Relaxed structures from a DFT study of an interstitial O2 molecule in amorphous In-Ga-Zn oxide (In:Ga:Zn = 4:1:1)

They can include metastable forms and reference structures, such as a clean host or a free molecule. Learned potentials proposed many of the starting structures, and made any amorphous part.

A periodic cell (Ga12In48O104Zn12, net moment 2 μB), relaxed in r2SCAN:
176
Lattice="13.2307 0 0 0 13.2307 0 0 0 13.2307" pbc="T T T"
Ga 2.564 9.899 0.131
O 0.748 9.662 0.237
In 8.024 0.293 0.32
O 6.341 12.335 0.311
O 10.992 4.644 0.357
In 7.247 8.746 0.398
Ga 10.935 2.861 0.496
O 3.445 2.039 0.626
In 9.4 5.993 0.614
Ga 12.703 8.302 0.841
In 4.574 5.9 0.964
In 12.923 11.334 0.962
O 8.698 10.062 1.128
In 7.132 3.691 1.152
O 11.5 9.745 1.158
O 1.044 12.958 1.243
In 1.941 3.388 1.427
O 11.125 7.095 1.401
O 11.419 12.792 1.42
O 3.699 12.871 1.507
Zn 5.115 11.551 1.621
O 3.341 10.322 1.713
O 0.385 5.058 1.86
O 8.323 7.438 1.907
Ga 4.6 1.111 2.125
In 12.774 1.068 2.116
O 6.131 9.87 2.078
O 6.263 2.028 2.155
O 8.707 4.545 2.21
O 3.233 4.766 2.196
O 3.58 7.318 2.182
O 11.01 2.357 2.272
In 10.01 8.737 2.319
Zn 1.891 6.356 2.418
O 0.417 7.7 2.395
O 5.993 5.163 2.517
O 8.356 13.019 2.461
Zn 2.261 11.773 2.586
In 7.694 10.991 2.86
O 0.9 2.394 2.982
In 4.466 8.957 2.957
In 12.09 6.212 3.147
O 0.415 10.826 3.07
In 10.345 12.458 3.155
O 5.596 12.882 3.294
O 3.756 2.176 3.362
In 7.492 6.363 3.456
O 9.661 10.469 3.643
In 10.035 3.55 3.68
In 4.741 3.963 3.706
In 7.145 1.077 3.92
O 11.39 8.189 3.89
O 12.126 0.128 4.002
In 0.084 9.025 4.015
O 10.443 5.476 4.235
O 5.879 7.864 4.319
O 1.96 12.654 4.267
O 3.828 10.253 4.429
In 2.358 1.36 4.557
O 8.572 2.457 4.647
Zn 0.106 3.567 4.597
O 0.195 5.531 4.687
O 8.597 7.848 4.841
O 6.915 10.842 4.9
O 5.967 2.732 5.027
In 0.159 11.929 4.954
O 9.577 12.986 5.039
In 5.023 11.934 5.098
O 3.913 5.139 5.171
O 7.512 5.3 5.217
Zn 4.621 6.818 5.195
O 1.517 8.037 5.195
O 11.552 2.921 5.308
In 10.355 9.233 5.418
O 12.273 10.191 5.624
O 1.248 2.527 5.727
In 11.168 0.871 5.79
Ga 7.561 3.554 5.8
In 7.095 8.936 5.798
O 6.653 0.142 5.932
O 3.819 0.326 5.972
In 9.332 6.149 6.037
Ga 0.903 6.502 6.088
In 2.894 9.413 6.099
In 8.26 12.068 6.302
O 1.492 10.896 6.621
O 10.622 7.592 6.724
O 3.842 7.684 6.749
O 8.849 10.049 6.675
In 5.306 1.661 6.766
O 12.56 12.816 6.78
O 4.377 10.906 6.943
O 9.345 4.225 6.952
Zn 3.632 4.826 7.012
O 1.631 5.094 7.159
In 11.2 3.405 7.437
In 2.733 12.386 7.375
O 3.813 2.968 7.53
O 6.909 3.345 7.55
Zn 12.882 10.791 7.522
O 10.232 1.511 7.557
In 1.647 2.831 7.7
O 0.312 7.218 7.734
O 6.408 8.696 7.828
O 8.107 6.237 8.041
O 12.836 2.409 8.282
O 8.979 12.223 8.285
O 1.928 0.828 8.361
In 11.664 7.728 8.424
Ga 8.159 4.432 8.548
O 12.056 5.128 8.486
Zn 9.573 10.334 8.506
In 4.739 7.323 8.578
In 12.967 0.418 8.736
O 11.518 9.859 8.653
O 5.317 1.134 8.817
O 4.309 5.337 8.791
Ga 0.697 5.548 8.751
In 5.038 10.539 8.85
Ga 7.622 7.727 8.948
Ga 9.725 0.541 9.022
Zn 5.344 3.449 9.025
O 0.331 11.759 9.235
O 3.398 11.945 9.352
O 9.022 8.718 9.507
Zn 6.806 0.221 9.573
O 1.462 3.82 9.595
O 4.083 8.922 9.737
O 9.631 4.014 9.775
In 3.437 0.946 9.899
O 8.339 1.218 10.026
O 6.187 11.71 10.037
O 11.247 0.317 10.063
O 6.953 4.114 10.11
Ga 11.132 5.028 10.118
O 1.618 6.347 10.14
O 6.342 7.198 10.203
O 11.002 6.89 10.266
Zn 2.001 11.062 10.328
O 0.847 9.537 10.379
O 4.108 2.975 10.594
In 3.034 4.821 10.62
In 12.313 10.635 10.575
O 8.629 11.201 10.669
Ga 9.877 8.153 11.092
O 1.659 1.035 11.234
In 0.526 2.757 11.296
In 8.444 2.936 11.297
O 12.302 4.255 11.258
In 1.312 7.899 11.406
O 8.104 10.383 11.384
In 6.465 5.55 11.643
In 4.796 8.105 11.614
O 10.83 9.607 11.605
O 4.387 0.404 11.73
O 4.257 6.016 11.739
In 5.224 11.692 11.911
In 11.184 0.295 12.233
O 2.942 11.331 12.183
O 12.496 11.924 12.184
In 4.964 2.344 12.402
O 8.805 7.556 12.422
O 5.744 9.736 12.41
O 1.534 4.069 12.643
O 8.166 4.679 12.636
O 13.075 7.186 12.643
O 2.962 8.311 12.566
O 9.722 1.92 12.72
O 7.048 1.999 12.708
O 9.495 12.402 12.675
In 2.516 0.167 12.998
O 12.479 1.921 13.083
In 12.941 5.199 13.09
Zn 10.118 10.637 13.107
O 5.483 4.224 13.174
O 6.049 7.084 13.212

A periodic cell (Ga12In48O104Zn12, net moment 2 μB), relaxed in HSE06:
176
Lattice="13.2307 0 0 0 13.2307 0 0 0 13.2307" pbc="T T T"
Ga 2.576 9.906 0.133
In 8.004 0.292 0.33
O 10.977 4.63 0.315
O 0.766 9.678 0.272
O 6.321 12.348 0.319
In 7.249 8.73 0.394
Ga 10.92 2.849 0.482
O 3.461 2.053 0.639
In 9.396 5.974 0.617
Ga 12.73 8.302 0.853
In 4.605 5.901 1.004
In 12.914 11.333 0.958
In 7.123 3.687 1.144
O 11.511 9.727 1.148
O 8.703 10.029 1.119
O 1.028 12.957 1.221
O 11.135 7.073 1.403
In 1.949 3.389 1.472
O 11.419 12.768 1.454
O 3.682 12.895 1.526
O 3.353 10.336 1.716
Zn 5.114 11.583 1.657
O 0.363 5.079 1.907
O 8.329 7.417 1.913
Ga 4.589 1.136 2.131
In 12.756 1.057 2.112
O 6.139 9.882 2.078
O 6.26 2.032 2.163
O 8.711 4.511 2.181
O 3.236 4.781 2.201
O 3.6 7.333 2.181
O 11.018 2.367 2.26
In 10.025 8.718 2.293
Zn 1.897 6.371 2.413
O 0.423 7.714 2.414
O 6.003 5.154 2.536
O 8.339 12.995 2.471
Zn 2.238 11.786 2.579
In 4.479 8.975 2.948
In 7.716 10.96 2.854
O 0.89 2.372 2.972
O 0.409 10.824 3.081
In 12.096 6.214 3.161
In 10.336 12.447 3.165
O 5.568 12.904 3.316
O 3.745 2.199 3.371
In 7.484 6.376 3.469
O 9.668 10.453 3.623
In 10.022 3.538 3.662
In 4.749 3.966 3.721
In 7.129 1.073 3.917
O 11.39 8.19 3.878
O 12.114 0.122 4.008
In 0.076 9.03 4.021
O 10.456 5.446 4.225
O 5.893 7.865 4.304
O 1.929 12.669 4.268
O 3.858 10.242 4.446
In 2.347 1.36 4.543
O 8.561 2.448 4.627
Zn 0.103 3.575 4.621
O 0.166 5.546 4.728
O 8.602 7.829 4.845
O 6.925 10.837 4.893
In 0.142 11.928 4.948
O 5.966 2.725 5.039
O 9.585 12.974 5.043
In 5.038 11.928 5.109
O 3.959 5.159 5.165
O 7.549 5.278 5.199
Zn 4.614 6.86 5.208
O 1.484 8.063 5.234
O 11.556 2.897 5.307
In 10.357 9.217 5.402
O 12.264 10.194 5.616
O 1.319 2.582 5.716
In 11.167 0.859 5.789
Ga 7.57 3.541 5.798
In 7.115 8.932 5.778
O 6.652 0.13 5.929
O 3.812 0.316 5.964
In 9.351 6.124 6.025
Ga 0.881 6.517 6.115
In 2.885 9.436 6.096
In 8.264 12.065 6.291
O 8.865 10.053 6.644
O 1.496 10.913 6.629
O 10.618 7.582 6.712
O 3.836 7.726 6.747
In 5.287 1.647 6.75
O 12.562 12.815 6.777
O 9.371 4.212 6.951
Zn 3.618 4.815 6.986
O 4.372 10.926 6.959
O 1.632 5.112 7.176
In 11.216 3.389 7.421
In 2.725 12.405 7.372
O 3.819 2.97 7.531
O 6.938 3.335 7.549
Zn 12.878 10.797 7.522
O 10.253 1.502 7.556
In 1.653 2.824 7.705
O 0.27 7.201 7.76
O 6.445 8.627 7.774
O 8.159 6.212 8.046
O 12.855 2.392 8.239
O 8.981 12.223 8.262
O 1.928 0.83 8.374
In 11.629 7.72 8.422
O 12.056 5.087 8.497
In 4.783 7.35 8.544
Zn 9.582 10.32 8.476
Ga 8.187 4.417 8.55
In 12.947 0.418 8.73
O 4.351 5.368 8.731
O 11.525 9.843 8.652
O 5.297 1.127 8.797
Ga 0.68 5.535 8.761
Ga 7.643 7.699 8.928
In 4.976 10.589 8.877
Ga 9.709 0.543 9.011
Zn 5.379 3.424 9.001
O 0.292 11.767 9.261
O 3.358 11.96 9.351
O 9.019 8.712 9.504
Zn 6.783 0.232 9.579
O 1.483 3.814 9.603
O 4.126 8.919 9.721
O 9.632 4.006 9.802
In 3.433 0.958 9.911
O 8.327 1.22 10.018
O 11.231 0.343 10.053
O 6.96 4.109 10.11
Ga 11.139 5.009 10.129
O 1.625 6.341 10.13
O 6.149 11.724 10.056
O 6.365 7.194 10.189
O 10.99 6.876 10.253
O 0.848 9.546 10.432
Zn 1.966 11.1 10.359
In 3.107 4.857 10.486
O 4.124 2.987 10.582
In 12.302 10.605 10.582
O 8.625 11.213 10.641
Ga 9.865 8.136 11.088
O 1.677 1.06 11.261
In 0.554 2.78 11.336
In 8.426 2.934 11.303
O 12.343 4.28 11.26
In 1.33 7.881 11.399
O 8.093 10.438 11.365
In 6.457 5.549 11.632
In 4.814 8.104 11.601
O 10.805 9.598 11.589
O 4.389 0.419 11.731
O 4.282 6.021 11.671
In 5.217 11.694 11.936
In 11.153 0.296 12.207
O 2.952 11.351 12.198
O 12.417 11.891 12.192
In 4.949 2.365 12.402
O 8.812 7.543 12.431
O 5.755 9.73 12.403
O 2.976 8.339 12.531
O 8.141 4.681 12.634
O 9.691 1.922 12.719
O 7.027 2 12.717
O 1.468 4.032 12.747
O 13.13 7.177 12.674
O 9.479 12.416 12.706
In 2.53 0.185 13.014
O 12.434 1.887 13.057
In 12.928 5.2 13.133
Zn 10.126 10.644 13.102
O 5.472 4.239 13.183
O 6.035 7.083 13.21

A periodic cell (Ga12In48O104Zn12, charge -1, net moment 1 μB), relaxed in r2SCAN:
176
Lattice="13.2307 0 0 0 13.2307 0 0 0 13.2307" pbc="T T T"
O 6.057 7.065 0.018
O 12.574 2.013 0.115
Ga 2.58 9.916 0.148
In 8.142 0.274 0.269
O 0.771 9.675 0.273
O 6.458 12.298 0.336
In 7.276 8.752 0.43
O 11.013 4.656 0.521
O 3.47 2.107 0.561
Ga 10.95 2.869 0.63
In 9.406 6.008 0.673
Ga 12.698 8.324 0.847
In 4.556 5.888 0.962
In 12.927 11.343 0.979
O 8.717 10.134 1.109
In 7.148 3.696 1.184
O 11.512 9.774 1.169
O 1.097 12.925 1.259
In 1.88 3.412 1.355
O 11.12 7.144 1.413
O 11.429 12.804 1.436
Zn 5.149 11.582 1.621
O 3.765 12.942 1.559
O 3.391 10.363 1.716
O 0.407 5.066 1.84
Ga 4.525 1.308 1.958
O 8.34 7.477 1.962
In 12.802 1.068 2.139
O 6.167 9.826 2.074
O 6.236 2.024 2.154
O 3.213 4.741 2.173
O 3.588 7.305 2.23
O 8.681 4.582 2.266
In 10.006 8.826 2.329
O 10.95 2.298 2.379
Zn 1.888 6.361 2.443
O 0.404 7.699 2.409
O 8.448 13.117 2.433
O 5.969 5.165 2.541
Zn 2.266 11.758 2.589
In 7.636 11.1 2.861
O 0.947 2.391 2.962
In 4.497 8.959 2.957
O 0.429 10.81 3.095
In 12.065 6.242 3.15
In 10.367 12.527 3.203
O 5.875 12.563 3.269
O 3.811 2.156 3.389
In 7.467 6.382 3.474
In 10.028 3.562 3.737
In 4.676 4.004 3.734
O 9.616 10.538 3.672
In 7.116 1.101 3.868
O 11.368 8.231 3.9
O 12.205 0.135 4.035
In 0.088 9.012 4.04
O 10.434 5.505 4.253
O 1.985 12.617 4.278
O 5.897 7.867 4.353
O 3.843 10.229 4.446
In 2.367 1.322 4.511
Zn 0.171 3.588 4.574
O 8.512 2.502 4.653
O 0.204 5.564 4.672
O 8.608 7.901 4.913
O 6.945 10.78 5.005
In 0.189 11.895 4.991
O 5.915 2.807 5.052
In 5.05 11.899 5.1
O 9.691 13.018 5.128
O 3.856 5.198 5.179
Zn 4.618 6.85 5.22
O 1.548 8.036 5.2
O 11.599 2.959 5.254
O 7.492 5.357 5.261
In 10.364 9.275 5.455
O 1.532 2.741 5.611
O 12.307 10.174 5.659
O 6.616 0.2 5.782
Ga 7.502 3.595 5.797
In 11.323 0.909 5.852
In 7.094 8.913 5.883
O 3.825 0.293 5.956
In 9.332 6.192 6.053
Ga 0.962 6.486 6.085
In 2.91 9.416 6.126
In 8.222 12.079 6.203
O 10.643 7.606 6.742
O 1.522 10.892 6.665
In 5.302 1.636 6.756
O 3.849 7.691 6.789
O 8.962 10.148 6.798
O 12.624 12.783 6.829
O 9.381 4.3 6.977
Zn 3.649 4.816 7.018
O 4.409 10.893 6.973
O 1.658 5.076 7.161
In 11.25 3.498 7.369
In 2.78 12.379 7.411
O 10.227 1.632 7.509
In 1.698 2.807 7.647
O 3.87 2.97 7.555
O 6.951 3.372 7.578
Zn 12.91 10.801 7.585
O 0.392 7.184 7.744
O 12.876 2.302 7.796
O 6.39 8.694 7.884
O 8.134 6.295 8.109
O 8.218 12.586 8.181
O 1.961 0.825 8.387
In 11.742 7.638 8.411
O 12.082 5.139 8.525
Ga 8.178 4.476 8.577
In 4.678 7.294 8.64
Zn 9.63 10.212 8.598
Ga 9.3 0.732 8.723
O 11.601 9.725 8.657
In 13.018 0.476 8.829
O 5.305 1.029 8.779
O 4.273 5.316 8.821
Ga 0.748 5.493 8.767
In 5.077 10.498 8.885
Zn 5.353 3.516 9.02
Ga 7.581 7.748 9.037
O 10.777 12.782 9.241
O 0.33 11.764 9.297
Zn 6.801 0.049 9.444
O 3.442 11.924 9.383
O 1.396 3.749 9.571
O 8.843 8.847 9.72
O 9.625 4.03 9.794
O 4.067 8.904 9.789
In 3.488 0.927 9.932
O 10.393 11.673 9.882
O 8.274 1.272 10.101
O 6.961 4.137 10.14
Ga 11.114 5.043 10.145
O 6.306 11.544 10.109
O 1.633 6.296 10.178
O 10.91 6.897 10.228
O 6.293 7.158 10.243
Zn 2.014 11.08 10.349
O 0.902 9.521 10.422
O 12.151 1.346 10.546
O 4.157 2.971 10.58
In 12.333 10.564 10.617
In 2.943 4.714 10.758
Ga 9.85 8.145 11.142
O 1.821 1.07 11.303
In 0.389 2.646 11.291
In 8.499 2.959 11.341
O 12.273 4.332 11.309
In 1.372 7.872 11.427
In 6.466 5.534 11.685
In 4.814 8.086 11.66
O 10.865 9.53 11.678
O 4.509 0.377 11.754
O 4.208 5.982 11.807
In 5.341 11.664 11.937
In 11.322 0.382 12.244
O 3.003 11.326 12.204
O 12.507 11.912 12.197
In 5.065 2.328 12.342
O 5.851 9.699 12.382
O 8.788 7.534 12.471
O 9.571 12.436 12.472
O 1.525 4.055 12.558
O 2.992 8.31 12.627
O 8.197 4.686 12.674
O 13.099 7.205 12.656
O 9.798 1.935 12.774
O 7.124 2.017 12.773
In 2.576 0.137 13.003
Zn 10.104 10.687 13.041
In 12.926 5.212 13.088
O 5.508 4.198 13.19

A periodic cell (Ga12In48O104Zn12, charge -1, net moment 1 μB), relaxed in HSE06:
176
Lattice="13.2307 0 0 0 13.2307 0 0 0 13.2307" pbc="T T T"
O 6.062 7.063 0.011
O 12.553 1.99 0.116
Ga 2.593 9.931 0.149
In 8.129 0.269 0.273
O 0.793 9.689 0.32
O 6.45 12.296 0.33
In 7.285 8.742 0.427
O 11.014 4.66 0.459
O 3.48 2.125 0.558
Ga 10.949 2.879 0.622
In 9.41 5.994 0.682
Ga 12.723 8.323 0.864
In 4.582 5.889 0.97
In 12.918 11.343 0.975
O 8.723 10.115 1.099
In 7.149 3.691 1.183
O 11.524 9.758 1.157
O 1.092 12.918 1.24
In 1.885 3.434 1.362
O 11.133 7.129 1.426
O 11.436 12.79 1.467
Zn 5.148 11.606 1.633
O 3.765 12.978 1.585
O 3.407 10.385 1.717
O 0.414 5.082 1.827
Ga 4.516 1.349 1.96
O 8.351 7.463 1.974
In 12.791 1.068 2.136
O 6.182 9.814 2.073
O 6.237 2.022 2.17
O 8.695 4.553 2.242
O 3.223 4.759 2.163
O 3.61 7.324 2.207
In 10.018 8.818 2.304
O 10.967 2.334 2.375
Zn 1.901 6.383 2.416
O 0.407 7.704 2.434
O 8.445 13.102 2.43
O 5.981 5.165 2.551
Zn 2.243 11.771 2.585
O 0.948 2.385 2.937
In 4.509 8.973 2.946
In 7.639 11.082 2.86
O 0.419 10.811 3.113
In 12.074 6.248 3.16
In 10.357 12.508 3.204
O 5.902 12.523 3.281
O 3.803 2.193 3.392
In 7.455 6.403 3.485
In 10.015 3.557 3.735
In 4.683 4.022 3.742
O 9.607 10.526 3.654
In 7.121 1.082 3.86
O 11.364 8.238 3.895
O 12.178 0.132 4.037
In 0.075 9.023 4.049
O 10.459 5.482 4.251
O 1.944 12.645 4.269
O 5.901 7.864 4.354
In 2.366 1.331 4.49
O 3.863 10.211 4.457
O 8.499 2.498 4.643
Zn 0.163 3.579 4.594
O 0.189 5.561 4.689
O 8.606 7.886 4.933
O 6.948 10.766 5.028
In 0.169 11.908 4.991
O 5.901 2.809 5.061
In 5.063 11.884 5.106
O 9.669 13.008 5.119
O 3.89 5.216 5.181
O 7.539 5.334 5.236
Zn 4.598 6.891 5.245
O 1.517 8.053 5.226
O 11.591 2.934 5.262
In 10.359 9.263 5.444
O 1.517 2.708 5.62
O 12.29 10.185 5.652
O 6.604 0.198 5.759
In 11.291 0.894 5.842
Ga 7.485 3.584 5.788
O 3.821 0.275 5.936
In 7.101 8.902 5.884
In 9.353 6.171 6.045
Ga 0.95 6.487 6.094
In 2.892 9.435 6.121
In 8.211 12.076 6.2
In 5.28 1.622 6.737
O 1.522 10.914 6.663
O 10.627 7.608 6.751
O 3.828 7.727 6.802
O 8.978 10.158 6.781
O 12.602 12.794 6.827
O 9.426 4.308 7
Zn 3.639 4.814 7.012
O 4.398 10.901 6.981
O 1.655 5.073 7.159
In 11.275 3.485 7.362
In 2.781 12.393 7.406
O 10.262 1.622 7.528
O 3.872 2.97 7.538
O 6.977 3.371 7.575
Zn 12.902 10.803 7.581
In 1.709 2.799 7.65
O 12.898 2.321 7.83
O 0.381 7.162 7.755
O 6.395 8.656 7.864
O 8.131 6.274 8.101
O 8.169 12.655 8.141
O 1.965 0.824 8.394
In 11.739 7.604 8.408
O 12.092 5.122 8.532
Ga 8.198 4.468 8.578
In 4.681 7.301 8.631
Zn 9.661 10.097 8.564
Ga 9.258 0.767 8.707
O 11.624 9.684 8.665
In 13.011 0.484 8.819
O 5.271 1.019 8.752
O 4.281 5.331 8.805
Ga 0.755 5.477 8.775
In 5.035 10.51 8.892
Zn 5.361 3.523 9.007
Ga 7.568 7.713 9.029
O 0.286 11.772 9.303
O 10.716 12.798 9.294
Zn 6.775 0.061 9.437
O 3.413 11.925 9.375
O 1.429 3.751 9.574
O 8.836 8.796 9.716
O 9.622 4.036 9.823
O 4.09 8.894 9.788
O 10.373 11.662 9.819
In 3.489 0.928 9.942
O 8.246 1.301 10.091
O 6.964 4.14 10.143
Ga 11.126 5.027 10.15
O 6.267 11.552 10.097
O 1.638 6.294 10.184
O 10.922 6.884 10.228
O 6.286 7.144 10.244
Zn 1.987 11.116 10.368
O 0.898 9.546 10.477
O 12.198 1.332 10.56
O 4.17 2.978 10.581
In 12.317 10.554 10.616
In 2.959 4.72 10.753
Ga 9.851 8.122 11.143
O 1.851 1.077 11.325
In 0.409 2.643 11.294
O 12.317 4.341 11.293
In 8.49 2.966 11.353
In 1.386 7.872 11.418
O 10.834 9.537 11.649
In 6.457 5.523 11.685
In 4.829 8.083 11.661
O 4.528 0.383 11.751
O 4.211 5.98 11.813
In 5.351 11.659 11.939
In 11.319 0.398 12.241
O 3.019 11.348 12.219
O 12.441 11.889 12.206
In 5.068 2.333 12.338
O 5.869 9.692 12.373
O 8.812 7.525 12.492
O 9.567 12.469 12.489
O 1.52 4.042 12.571
O 3.002 8.344 12.593
O 8.179 4.69 12.678
O 13.147 7.208 12.68
O 7.12 2.014 12.79
O 9.798 1.956 12.762
In 2.597 0.148 13.02
Zn 10.097 10.703 13.019
In 12.934 5.217 13.08
O 5.513 4.196 13.199

A periodic cell (Ga12In48O104Zn12, charge -2), relaxed in r2SCAN:
176
Lattice="13.2307 0 0 0 13.2307 0 0 0 13.2307" pbc="T T T"
O 6.044 7.04 0.041
Ga 2.548 9.91 0.148
O 12.883 2.34 0.269
O 0.735 9.707 0.271
In 8.035 0.258 0.397
O 6.371 12.282 0.389
Ga 11.071 2.853 0.548
O 10.997 4.655 0.487
In 7.255 8.73 0.452
O 3.456 2.098 0.564
In 9.406 6.003 0.663
Ga 12.681 8.341 0.858
In 12.863 11.381 0.934
In 4.527 5.833 0.951
In 7.151 3.68 1.183
O 11.482 9.776 1.196
O 8.682 10.102 1.167
O 1.07 12.925 1.236
In 1.768 3.376 1.297
O 11.105 7.147 1.427
O 11.399 12.801 1.489
O 3.729 12.921 1.551
O 3.362 10.323 1.726
Zn 5.095 11.541 1.67
O 0.381 5.078 1.842
Ga 4.507 1.279 1.949
O 8.326 7.452 1.964
In 12.79 1.072 2.131
O 6.257 1.947 2.092
O 3.169 4.67 2.148
O 6.139 9.797 2.103
O 3.576 7.252 2.232
O 10.936 2.292 2.306
O 8.66 4.589 2.268
Zn 1.869 6.328 2.438
O 0.402 7.709 2.408
In 9.987 8.805 2.376
O 5.939 5.117 2.542
O 8.416 13.09 2.515
Zn 2.23 11.755 2.552
In 7.607 11.069 2.909
O 0.965 2.364 3
In 4.472 8.912 2.972
O 0.425 10.81 3.08
In 12.064 6.246 3.156
In 10.373 12.506 3.247
O 5.828 12.55 3.302
O 3.872 2.084 3.434
In 7.447 6.346 3.46
In 10.041 3.543 3.693
In 4.625 3.981 3.737
O 9.599 10.524 3.709
In 7.068 1.102 3.896
O 11.368 8.229 3.925
O 12.233 0.156 4.038
In 0.084 9.018 4.043
O 10.424 5.491 4.228
O 2.051 12.587 4.27
O 5.909 7.844 4.361
In 2.359 1.307 4.517
O 3.858 10.18 4.471
O 8.505 2.508 4.616
Zn 0.198 3.583 4.568
O 0.209 5.564 4.671
O 8.621 7.911 4.907
O 6.933 10.776 5.031
In 0.227 11.896 4.957
O 5.923 2.794 5.057
In 5.023 11.885 5.132
O 11.615 2.974 5.216
O 3.862 5.184 5.197
O 1.537 8.034 5.211
O 9.759 12.977 5.184
O 7.48 5.364 5.263
Zn 4.653 6.823 5.254
In 10.371 9.294 5.501
O 1.588 2.772 5.612
O 12.306 10.2 5.646
O 6.633 0.187 5.819
Ga 7.521 3.596 5.792
In 11.394 0.92 5.868
In 7.118 8.909 5.902
O 3.824 0.283 6.007
In 9.342 6.204 6.026
Ga 0.941 6.491 6.096
In 2.914 9.389 6.151
In 8.245 12.062 6.217
O 10.693 7.579 6.709
O 1.528 10.86 6.668
In 5.313 1.631 6.784
O 3.857 7.665 6.807
O 8.963 10.135 6.848
O 12.785 12.828 6.765
O 9.365 4.325 6.954
Zn 3.641 4.807 7.04
O 4.397 10.883 6.996
O 1.653 5.086 7.167
In 11.23 3.509 7.338
O 10.135 1.685 7.387
In 2.736 12.366 7.436
O 3.876 2.959 7.585
O 6.95 3.4 7.571
Zn 12.889 10.855 7.57
O 12.847 2.277 7.737
In 1.683 2.804 7.653
O 0.367 7.187 7.756
O 6.389 8.705 7.896
O 8.141 6.328 8.116
O 8.286 12.492 8.229
O 1.975 0.841 8.406
In 11.727 7.724 8.414
O 12.077 5.12 8.508
Ga 8.178 4.501 8.566
O 11.578 9.791 8.642
Ga 9.457 0.644 8.673
In 4.709 7.293 8.656
Zn 9.591 10.493 8.723
In 13.007 0.473 8.825
O 5.393 1.058 8.826
O 4.289 5.316 8.83
Ga 0.728 5.495 8.769
O 10.941 12.706 8.797
In 5.092 10.515 8.901
Zn 5.364 3.511 9.034
Ga 7.612 7.796 9.045
O 0.395 11.781 9.29
O 3.458 11.935 9.398
Zn 6.906 0.059 9.47
O 1.377 3.746 9.563
O 8.861 8.918 9.711
O 9.628 4.063 9.776
O 4.084 8.909 9.798
In 3.516 0.937 9.925
O 10.512 11.935 9.998
O 8.474 1.204 10.101
O 6.98 4.118 10.143
Ga 11.121 5.068 10.126
O 6.316 11.565 10.131
O 1.636 6.307 10.164
O 10.91 6.927 10.216
O 6.323 7.172 10.254
O 0.866 9.542 10.441
Zn 2.011 11.083 10.352
O 12.139 1.365 10.531
O 4.162 2.974 10.593
In 12.292 10.615 10.574
In 2.927 4.712 10.767
Ga 9.84 8.181 11.133
O 1.833 1.088 11.298
In 0.382 2.639 11.333
In 8.552 2.943 11.317
O 12.279 4.346 11.289
In 1.334 7.875 11.413
In 6.482 5.53 11.681
In 4.801 8.072 11.674
O 10.851 9.561 11.691
In 10.97 0.195 11.809
O 4.513 0.375 11.76
O 4.227 5.972 11.8
In 5.326 11.652 11.95
O 2.995 11.321 12.21
O 12.4 11.958 12.184
In 5.073 2.313 12.349
O 5.841 9.684 12.395
O 1.577 4.147 12.508
O 8.783 7.539 12.462
O 9.957 1.932 12.649
O 2.96 8.307 12.615
O 9.366 12.361 12.576
O 8.203 4.668 12.669
O 13.077 7.219 12.665
O 7.176 1.998 12.751
In 2.561 0.142 12.995
In 12.92 5.217 13.079
Zn 10.062 10.65 13.093
O 5.522 4.174 13.181
